Relaxed surfaces of Ba5Pd4As4 (Immm)

Miller indices refer to the conventional cell with roughly a = 4.8 Å, b = 33.9 Å, c = 4.5 Å. A slab's termination, or an adsorbate's site, needn't be the most stable one. Unless it was free, the lattice is the bulk crystal's, which may come from another functional.

A (010) slab (4 As, 5 Ba and 4 Pd atoms), relaxed in RPBE:
13
Lattice="4.5654 0 0 0 4.8356 0 0 0 30.3504" pbc="T T F"
Ba 0 0 7.874
As 2.283 2.418 8.782
Pd 0 2.418 10.094
Ba 2.283 0 11.404
As 0 2.418 12.662
Pd 2.283 2.418 13.787
Ba 0 0 15.175
Pd 2.283 2.418 16.563
As 0 2.418 17.689
Ba 2.283 0 18.946
Pd 0 2.418 20.257
As 2.283 2.418 21.568
Ba 0 0 22.477

A (010) slab with N added as an adsorbate (8 As, 10 Ba, 1 N and 8 Pd atoms), relaxed in RPBE with the first 20 atoms held:
27
Lattice="4.5654 4.8356 0 -4.5654 4.8356 0 0 0 30.3504" pbc="T T F"
Ba 0 0 6.624
Ba 0 4.836 6.624
As -2.283 2.418 7.532
As 2.283 2.418 7.532
Pd 0 2.418 8.844
Pd 0 7.253 8.844
Ba -2.283 4.836 10.154
Ba 2.283 4.836 10.154
As 0 2.418 11.412
As 0 7.253 11.412
Pd -2.283 2.418 12.537
Pd 2.283 2.418 12.537
Ba 0 0 13.925
Ba 0 4.836 13.925
Pd -2.283 2.418 15.313
Pd 2.283 2.418 15.313
As 0 2.418 16.439
As 0 7.253 16.439
Ba -2.283 4.836 17.696
Ba 2.283 4.836 17.696
Pd 0.02 2.386 19.014
Pd -0.02 7.222 19.014
As 2.283 7.052 20.224
As -2.283 7.178 20.356
Ba -0.12 4.651 21.426
Ba 0.12 9.487 21.426
N -2.283 3.339 21.659

A (010) slab with N added as an adsorbate (8 As, 10 Ba, 1 N and 8 Pd atoms), relaxed in RPBE with the first 20 atoms held:
27
Lattice="4.5654 4.8356 0 -4.5654 4.8356 0 0 0 30.3504" pbc="T T F"
Ba 0 0 6.624
Ba 0 4.836 6.624
As -2.283 2.418 7.532
As 2.283 2.418 7.532
Pd 0 2.418 8.844
Pd 0 7.253 8.844
Ba -2.283 4.836 10.154
Ba 2.283 4.836 10.154
As 0 2.418 11.412
As 0 7.253 11.412
Pd -2.283 2.418 12.537
Pd 2.283 2.418 12.537
Ba 0 0 13.925
Ba 0 4.836 13.925
Pd -2.283 2.418 15.313
Pd 2.283 2.418 15.313
As 0 2.418 16.439
As 0 7.253 16.439
Ba -2.283 4.836 17.696
Ba 2.283 4.836 17.696
Pd 0.126 2.418 18.977
Pd -0.015 7.253 19.104
As -2.224 2.418 20.107
As -2.232 7.253 20.391
Ba -0.167 0.242 21.486
Ba -0.167 4.593 21.486
N -1.614 2.418 21.845

A (010) slab with N added as an adsorbate (8 As, 10 Ba, 1 N and 8 Pd atoms), relaxed in RPBE with the first 20 atoms held:
27
Lattice="4.5654 4.8356 0 -4.5654 4.8356 0 0 0 30.3504" pbc="T T F"
Ba 0 0 6.624
Ba 0 4.836 6.624
As -2.283 2.418 7.532
As 2.283 2.418 7.532
Pd 0 2.418 8.844
Pd 0 7.253 8.844
Ba -2.283 4.836 10.154
Ba 2.283 4.836 10.154
As 0 2.418 11.412
As 0 7.253 11.412
Pd -2.283 2.418 12.537
Pd 2.283 2.418 12.537
Ba 0 0 13.925
Ba 0 4.836 13.925
Pd -2.283 2.418 15.313
Pd 2.283 2.418 15.313
As 0 2.418 16.439
As 0 7.253 16.439
Ba -2.283 4.836 17.696
Ba 2.283 4.836 17.696
Pd -0.06 2.418 19.052
Pd 0.06 7.253 19.052
As 2.283 2.418 20.142
As -2.283 2.418 20.431
Ba 0 0 21.455
Ba 0 4.836 21.455
N 2.283 2.418 21.947
